Relaxed structures from a DFT study of SiF4 adsorbed on bare Si0.5Ge0.5(100), with buckled dimers (p(2×2))

They can include metastable forms and reference structures, such as a clean host or a free molecule. Learned potentials proposed many of the starting structures, and made any amorphous part.

A slab (F4Ge28H16Si29), relaxed in r2SCAN+rVV10 with the first 32 atoms held:
77
Lattice="11.0667 0 0 0 11.0667 0 0 0 27" pbc="T T F"
H 3.598 0.842 5.015
H 9.121 0.841 5.006
H 4.704 1.916 5.021
H 10.257 1.954 5.036
H 0.807 3.582 5.037
H 6.372 3.599 5.017
H 1.93 4.685 5.029
H 7.483 4.721 5.046
H 9.133 6.326 5.044
H 3.584 6.371 5
H 4.724 7.489 5.036
H 10.237 7.505 5.044
H 0.831 9.102 5.049
H 6.342 9.119 5.042
H 1.928 10.234 5.017
H 7.467 10.225 5.018
Ge 2.767 0 5.959
Ge 8.3 0 5.959
Si 0 2.767 5.959
Ge 5.533 2.767 5.959
Ge 2.767 5.533 5.959
Si 8.3 5.533 5.959
Si 0 8.3 5.959
Si 5.533 8.3 5.959
Si 1.383 1.383 7.343
Ge 6.917 1.383 7.343
Si 4.15 4.15 7.343
Ge 9.683 4.15 7.343
Si 1.383 6.917 7.343
Si 6.917 6.917 7.343
Ge 4.15 9.683 7.343
Ge 9.683 9.683 7.343
Si 2.711 2.829 8.672
Si 0.042 5.525 8.702
Ge 5.544 5.516 8.723
Ge 2.772 8.251 8.74
Si 8.242 8.327 8.685
Si 5.54 11.062 8.718
Ge 0.008 0.029 8.765
Ge 8.349 2.715 8.788
Ge 4.097 1.407 9.98
Ge 9.642 6.918 9.972
Si 1.418 9.674 10.047
Si 1.352 4.145 10.137
Si 6.953 4.137 10.056
Si 9.733 1.377 10.24
Ge 4.185 6.899 10.229
Ge 6.89 9.686 10.177
Si 8.276 5.543 11.348
Si 2.769 11.052 11.35
Ge 5.54 2.771 11.41
Ge 11.056 8.316 11.393
Si 0.043 2.764 11.575
Ge 2.729 5.492 11.625
Si 5.542 8.306 11.642
Ge 8.349 11.047 11.656
Si 1.485 1.321 12.827
Si 4.06 9.739 12.846
Ge 9.615 4.207 12.857
Si 7.023 6.88 12.854
Ge 6.993 1.522 13.035
Ge 4.064 3.987 13.046
Ge 1.454 7.08 13.02
Si 9.643 9.504 12.991
Si 4.865 0.701 13.644
Si 6.186 4.841 13.645
Si 0.646 10.356 13.61
Si 10.394 6.302 13.663
Ge 3.115 2.179 14.515
Ge 7.906 3.327 14.528
Ge 8.66 7.814 14.495
Ge 2.402 8.881 14.499
F 10.769 1.487 15.932
F 0.258 3.982 15.983
Si 11.044 2.717 16.859
F 1.211 2.42 17.762
F 9.805 2.975 17.767

A slab (F4Ge28H16Si29), relaxed in r2SCAN+rVV10 with the first 32 atoms held:
77
Lattice="11.0667 0 0 0 11.0667 0 0 0 27" pbc="T T F"
H 3.598 0.842 5.015
H 9.121 0.841 5.006
H 4.704 1.916 5.021
H 10.257 1.954 5.036
H 0.807 3.582 5.037
H 6.372 3.599 5.017
H 1.93 4.685 5.029
H 7.483 4.721 5.046
H 9.133 6.326 5.044
H 3.584 6.371 5
H 4.724 7.489 5.036
H 10.237 7.505 5.044
H 0.831 9.102 5.049
H 6.342 9.119 5.042
H 1.928 10.234 5.017
H 7.467 10.225 5.018
Ge 2.767 0 5.959
Ge 8.3 0 5.959
Si 0 2.767 5.959
Ge 5.533 2.767 5.959
Ge 2.767 5.533 5.959
Si 8.3 5.533 5.959
Si 0 8.3 5.959
Si 5.533 8.3 5.959
Si 1.383 1.383 7.343
Ge 6.917 1.383 7.343
Si 4.15 4.15 7.343
Ge 9.683 4.15 7.343
Si 1.383 6.917 7.343
Si 6.917 6.917 7.343
Ge 4.15 9.683 7.343
Ge 9.683 9.683 7.343
Si 2.711 2.829 8.672
Si 0.041 5.526 8.702
Ge 5.544 5.516 8.723
Ge 2.772 8.252 8.74
Si 8.242 8.327 8.686
Si 5.54 11.062 8.717
Ge 0.008 0.029 8.765
Ge 8.349 2.715 8.788
Ge 4.097 1.408 9.98
Ge 9.642 6.919 9.973
Si 1.418 9.675 10.047
Si 1.351 4.146 10.137
Si 6.953 4.138 10.055
Si 9.732 1.378 10.24
Ge 4.184 6.9 10.229
Ge 6.889 9.686 10.176
Si 8.276 5.544 11.348
Si 2.769 11.053 11.349
Ge 5.54 2.773 11.409
Ge 11.055 8.318 11.393
Si 0.041 2.765 11.575
Ge 2.728 5.493 11.625
Si 5.54 8.307 11.642
Ge 8.347 11.048 11.656
Si 1.483 1.321 12.826
Si 4.057 9.739 12.846
Ge 9.614 4.207 12.857
Si 7.021 6.881 12.854
Ge 6.99 1.522 13.035
Ge 4.062 3.987 13.045
Ge 1.452 7.081 13.02
Si 9.641 9.505 12.992
Si 4.862 0.701 13.644
Si 6.184 4.842 13.645
Si 0.643 10.357 13.611
Si 10.391 6.303 13.663
Ge 3.113 2.179 14.514
Ge 7.904 3.327 14.528
Ge 8.658 7.815 14.494
Ge 2.399 8.882 14.5
F 10.757 1.475 15.905
F 0.243 3.97 15.99
Si 11.031 2.693 16.849
F 1.199 2.384 17.748
F 9.791 2.938 17.76

A slab (F4Ge28H16Si29), relaxed in r2SCAN+rVV10 with the first 32 atoms held:
77
Lattice="11.0667 0 0 0 11.0667 0 0 0 27" pbc="T T F"
H 3.598 0.842 5.015
H 9.121 0.841 5.006
H 4.704 1.916 5.021
H 10.257 1.954 5.036
H 0.807 3.582 5.037
H 6.372 3.599 5.017
H 1.93 4.685 5.029
H 7.483 4.721 5.046
H 9.133 6.326 5.044
H 3.584 6.371 5
H 4.724 7.489 5.036
H 10.237 7.505 5.044
H 0.831 9.102 5.049
H 6.342 9.119 5.042
H 1.928 10.234 5.017
H 7.467 10.225 5.018
Ge 2.767 0 5.959
Ge 8.3 0 5.959
Si 0 2.767 5.959
Ge 5.533 2.767 5.959
Ge 2.767 5.533 5.959
Si 8.3 5.533 5.959
Si 0 8.3 5.959
Si 5.533 8.3 5.959
Si 1.383 1.383 7.343
Ge 6.917 1.383 7.343
Si 4.15 4.15 7.343
Ge 9.683 4.15 7.343
Si 1.383 6.917 7.343
Si 6.917 6.917 7.343
Ge 4.15 9.683 7.343
Ge 9.683 9.683 7.343
Si 2.71 2.83 8.671
Si 0.041 5.524 8.702
Ge 5.546 5.516 8.724
Ge 2.773 8.252 8.74
Si 8.242 8.327 8.686
Si 5.539 11.062 8.719
Ge 0.007 0.029 8.764
Ge 8.35 2.715 8.789
Ge 4.088 1.403 9.98
Ge 9.636 6.91 9.971
Si 1.412 9.671 10.046
Si 1.353 4.146 10.138
Si 6.951 4.134 10.058
Si 9.735 1.378 10.24
Ge 4.189 6.902 10.228
Ge 6.893 9.689 10.176
Ge 5.534 2.767 11.407
Si 8.273 5.54 11.355
Ge 11.049 8.309 11.387
Si 2.758 11.048 11.352
Si 0.045 2.764 11.576
Ge 2.734 5.493 11.623
Si 5.544 8.312 11.641
Ge 8.351 11.051 11.657
Si 1.486 1.329 12.841
Si 4.065 9.751 12.837
Ge 9.622 4.207 12.864
Si 7.021 6.887 12.858
Ge 6.998 1.534 13.031
Ge 4.069 3.99 13.044
Ge 1.468 7.089 13.016
Si 9.652 9.507 12.984
Si 4.865 0.718 13.632
Si 6.19 4.846 13.644
Si 0.652 10.36 13.612
Si 10.41 6.303 13.653
Ge 3.119 2.191 14.531
Ge 7.909 3.334 14.541
Ge 8.678 7.808 14.478
Ge 2.415 8.891 14.495
F 8.559 0.005 15.818
F 6.24 9.979 15.803
Si 7.32 10.687 16.689
F 6.69 0.917 17.284
F 7.758 9.741 17.846

A slab (F4Ge28H16Si29), relaxed in r2SCAN+rVV10 with the first 32 atoms held:
77
Lattice="11.0667 0 0 0 11.0667 0 0 0 27" pbc="T T F"
H 3.598 0.842 5.015
H 9.121 0.841 5.006
H 4.704 1.916 5.021
H 10.257 1.954 5.036
H 0.807 3.582 5.037
H 6.372 3.599 5.017
H 1.93 4.685 5.029
H 7.483 4.721 5.046
H 9.133 6.326 5.044
H 3.584 6.371 5
H 4.724 7.489 5.036
H 10.237 7.505 5.044
H 0.831 9.102 5.049
H 6.342 9.119 5.042
H 1.928 10.234 5.017
H 7.467 10.225 5.018
Ge 2.767 0 5.959
Ge 8.3 0 5.959
Si 0 2.767 5.959
Ge 5.533 2.767 5.959
Ge 2.767 5.533 5.959
Si 8.3 5.533 5.959
Si 0 8.3 5.959
Si 5.533 8.3 5.959
Si 1.383 1.383 7.343
Ge 6.917 1.383 7.343
Si 4.15 4.15 7.343
Ge 9.683 4.15 7.343
Si 1.383 6.917 7.343
Si 6.917 6.917 7.343
Ge 4.15 9.683 7.343
Ge 9.683 9.683 7.343
Si 5.534 0 8.721
Si 2.709 2.826 8.677
Si 0.049 5.516 8.7
Ge 5.544 5.519 8.725
Ge 2.767 8.261 8.74
Si 8.245 8.318 8.683
Ge 0.008 0.036 8.761
Ge 8.348 2.72 8.784
Ge 4.096 1.414 9.997
Ge 9.657 6.914 9.963
Si 1.42 9.695 10.049
Si 6.958 4.144 10.056
Si 9.736 1.387 10.233
Si 1.352 4.139 10.151
Ge 4.168 6.893 10.225
Ge 6.888 9.677 10.167
Si 8.322 5.515 11.338
Ge 5.554 2.778 11.414
Ge 0.026 8.295 11.355
Si 2.772 11.055 11.378
Ge 8.328 0 11.628
Si 0.031 2.763 11.596
Ge 2.718 5.498 11.64
Si 5.52 8.311 11.627
Si 6.97 6.819 12.786
Si 1.502 1.351 12.865
Ge 9.588 4.184 12.888
Si 9.732 9.583 12.893
Si 4.035 9.705 12.875
Ge 6.957 1.497 13.034
Ge 4.071 3.99 13.049
Ge 1.367 7.064 12.985
Si 0.731 10.363 13.636
Si 4.842 0.663 13.67
Si 6.205 4.777 13.677
Si 10.581 6.013 14.083
Ge 8.807 7.709 14.084
Ge 3.132 2.199 14.544
Ge 2.394 8.801 14.504
Ge 7.914 3.254 14.558
F 10.902 5.617 15.608
F 6.805 9.6 15.771
Si 7.896 8.494 16.096
F 7.158 7.362 16.909
F 8.95 9.169 17.055

A slab (F4Ge28H16Si29), relaxed in r2SCAN+rVV10 with the first 32 atoms held:
77
Lattice="11.0667 0 0 0 11.0667 0 0 0 27" pbc="T T F"
H 3.598 0.842 5.015
H 9.121 0.841 5.006
H 4.704 1.916 5.021
H 10.257 1.954 5.036
H 0.807 3.582 5.037
H 6.372 3.599 5.017
H 1.93 4.685 5.029
H 7.483 4.721 5.046
H 9.133 6.326 5.044
H 3.584 6.371 5
H 4.724 7.489 5.036
H 10.237 7.505 5.044
H 0.831 9.102 5.049
H 6.342 9.119 5.042
H 1.928 10.234 5.017
H 7.467 10.225 5.018
Ge 2.767 0 5.959
Ge 8.3 0 5.959
Si 0 2.767 5.959
Ge 5.533 2.767 5.959
Ge 2.767 5.533 5.959
Si 8.3 5.533 5.959
Si 0 8.3 5.959
Si 5.533 8.3 5.959
Si 1.383 1.383 7.343
Ge 6.917 1.383 7.343
Si 4.15 4.15 7.343
Ge 9.683 4.15 7.343
Si 1.383 6.917 7.343
Si 6.917 6.917 7.343
Ge 4.15 9.683 7.343
Ge 9.683 9.683 7.343
Si 2.714 2.821 8.669
Si 0.037 5.529 8.705
Ge 5.544 5.523 8.72
Ge 2.77 8.258 8.738
Si 8.24 8.324 8.692
Si 5.547 11.052 8.715
Ge 0.006 0.031 8.765
Ge 8.344 2.723 8.787
Ge 4.109 1.402 9.97
Ge 9.641 6.922 9.988
Si 1.42 9.681 10.049
Si 1.351 4.138 10.129
Si 6.954 4.155 10.056
Si 9.717 1.372 10.236
Ge 4.187 6.91 10.224
Ge 6.891 9.681 10.191
Si 2.807 11.026 11.339
Ge 5.577 2.748 11.367
Si 8.282 5.542 11.375
Ge 0.001 8.321 11.398
Si 0.021 2.771 11.562
Ge 2.714 5.506 11.601
Si 5.531 8.303 11.662
Ge 8.336 11.061 11.674
Si 1.441 1.274 12.766
Ge 4.168 4.063 12.943
Ge 9.593 4.17 12.896
Si 7.04 6.906 12.884
Si 4.035 9.723 12.871
Ge 6.906 1.513 13.001
Ge 1.422 7.051 13.021
Si 9.652 9.515 12.994
Si 0.668 10.304 13.641
Si 6.28 4.847 13.681
Si 10.373 6.264 13.688
Si 5.05 0.417 14.062
Ge 3.268 2.103 14.11
Ge 8.679 7.832 14.507
Ge 2.407 8.816 14.509
Ge 7.904 3.242 14.553
F 5.386 11.065 15.579
F 1.268 3.981 15.81
Si 2.325 2.841 16.126
F 1.539 1.696 16.876
F 3.365 3.454 17.139
